Relaxed surfaces of CeSrAs2O8 (I-4m2)

Miller indices refer to the conventional cell with roughly a = 7.3 Å, c = 6.5 Å. A slab's termination, or an adsorbate's site, needn't be the most stable one. Unless it was free, the lattice is the bulk crystal's, which may come from another functional.

A (100) slab with H added as an adsorbate (4 As, 2 Ce, 1 H, 16 O and 2 Sr atoms, net moment 0.4 μB), relaxed in r2SCAN with the first 10 atoms held:
25
Lattice="6.4228 0 0 0 7.2938 0 0 0 21.936" pbc="T T F"
O 1.246 3.642 6.6
O 0.593 7.286 6.66
O 5.257 2.396 7.666
As 6.402 3.644 7.726
O 5.252 4.888 7.659
As 1.621 7.29 7.934
Sr 4.862 7.29 7.873
O 2.679 1.34 7.981
Ce 3.104 3.645 8
O 2.68 5.947 7.985
O 0.958 3.678 9.136
O 0.623 7.227 9.358
O 3.798 3.758 10.208
O 4.193 7.235 10.447
Ce 6.339 0.043 11.421
O 5.896 2.337 11.472
Sr 1.598 3.743 11.531
O 1.958 1.337 11.558
As 4.786 3.622 11.598
As 3.091 0.12 11.697
O 5.766 5.003 11.801
O 2.117 6.105 12.047
O 3.76 3.274 12.867
O 4.168 0.545 13.03
H 4.056 1.539 13.139

A (100) slab with H added as an adsorbate (4 As, 2 Ce, 1 H, 16 O and 2 Sr atoms, net moment 0.3 μB), relaxed in r2SCAN with the first 10 atoms held:
25
Lattice="6.4228 0 0 0 7.2938 0 0 0 21.936" pbc="T T F"
O 1.246 3.642 6.6
O 0.593 7.286 6.66
O 5.257 2.396 7.666
As 6.402 3.644 7.726
O 5.252 4.888 7.659
As 1.621 7.29 7.934
Sr 4.862 7.29 7.873
O 2.679 1.34 7.981
Ce 3.104 3.645 8
O 2.68 5.947 7.985
O 0.952 3.667 9.139
O 0.652 7.292 9.384
O 3.802 3.604 10.187
O 4.162 7.28 10.46
O 5.942 2.256 11.529
As 4.82 3.531 11.549
Sr 1.577 3.745 11.457
Ce 6.316 7.234 11.484
O 5.8 4.904 11.642
O 2.034 6.121 11.946
As 3.303 7.222 11.919
O 2.386 1.382 12.21
H 3.074 2.144 12.6
O 3.741 3.334 12.824
O 4.529 7.139 13.045

A (100) slab with H added as an adsorbate (4 As, 2 Ce, 1 H, 16 O and 2 Sr atoms, net moment 0.2 μB), relaxed in r2SCAN with the first 10 atoms held:
25
Lattice="6.4228 0 0 0 7.2938 0 0 0 21.936" pbc="T T F"
O 1.246 3.642 6.6
O 0.593 7.286 6.66
O 5.257 2.396 7.666
As 6.402 3.644 7.726
O 5.252 4.888 7.659
As 1.621 7.29 7.934
Sr 4.862 7.29 7.873
O 2.679 1.34 7.981
Ce 3.104 3.645 8
O 2.68 5.947 7.985
O 0.948 3.614 9.149
O 0.632 0.044 9.362
O 3.806 3.568 10.271
O 4.238 0.101 10.403
O 5.973 4.98 11.422
Sr 1.648 3.614 11.521
As 4.907 3.701 11.522
Ce 6.376 7.293 11.454
O 2.053 6.024 11.705
O 5.826 2.339 11.82
As 3.222 7.255 11.767
O 2.169 1.269 11.991
O 3.919 4.048 12.929
O 4.393 6.918 12.942
H 4.051 5.011 13.123

A (100) slab (4 As, 2 Ce, 16 O and 2 Sr atoms), relaxed in r2SCAN with the first 10 atoms held:
24
Lattice="6.4228 0 0 0 7.2938 0 0 0 21.936" pbc="T T F"
O 1.246 3.642 6.6
O 0.593 7.286 6.66
O 5.257 2.396 7.666
As 6.402 3.644 7.726
O 5.252 4.888 7.659
As 1.621 7.29 7.934
Sr 4.862 7.29 7.873
O 2.679 1.34 7.981
Ce 3.104 3.645 8
O 2.68 5.947 7.985
O 0.996 3.648 9.109
O 0.614 7.292 9.352
O 3.825 3.644 10.083
O 4.207 7.292 10.326
Ce 6.315 7.293 11.435
O 5.891 2.302 11.453
As 4.833 3.646 11.501
O 5.891 4.99 11.451
Sr 1.651 3.646 11.561
As 3.191 7.293 11.709
O 2.043 1.245 11.773
O 2.042 6.047 11.774
O 4.457 0 12.836
O 3.805 3.647 12.774
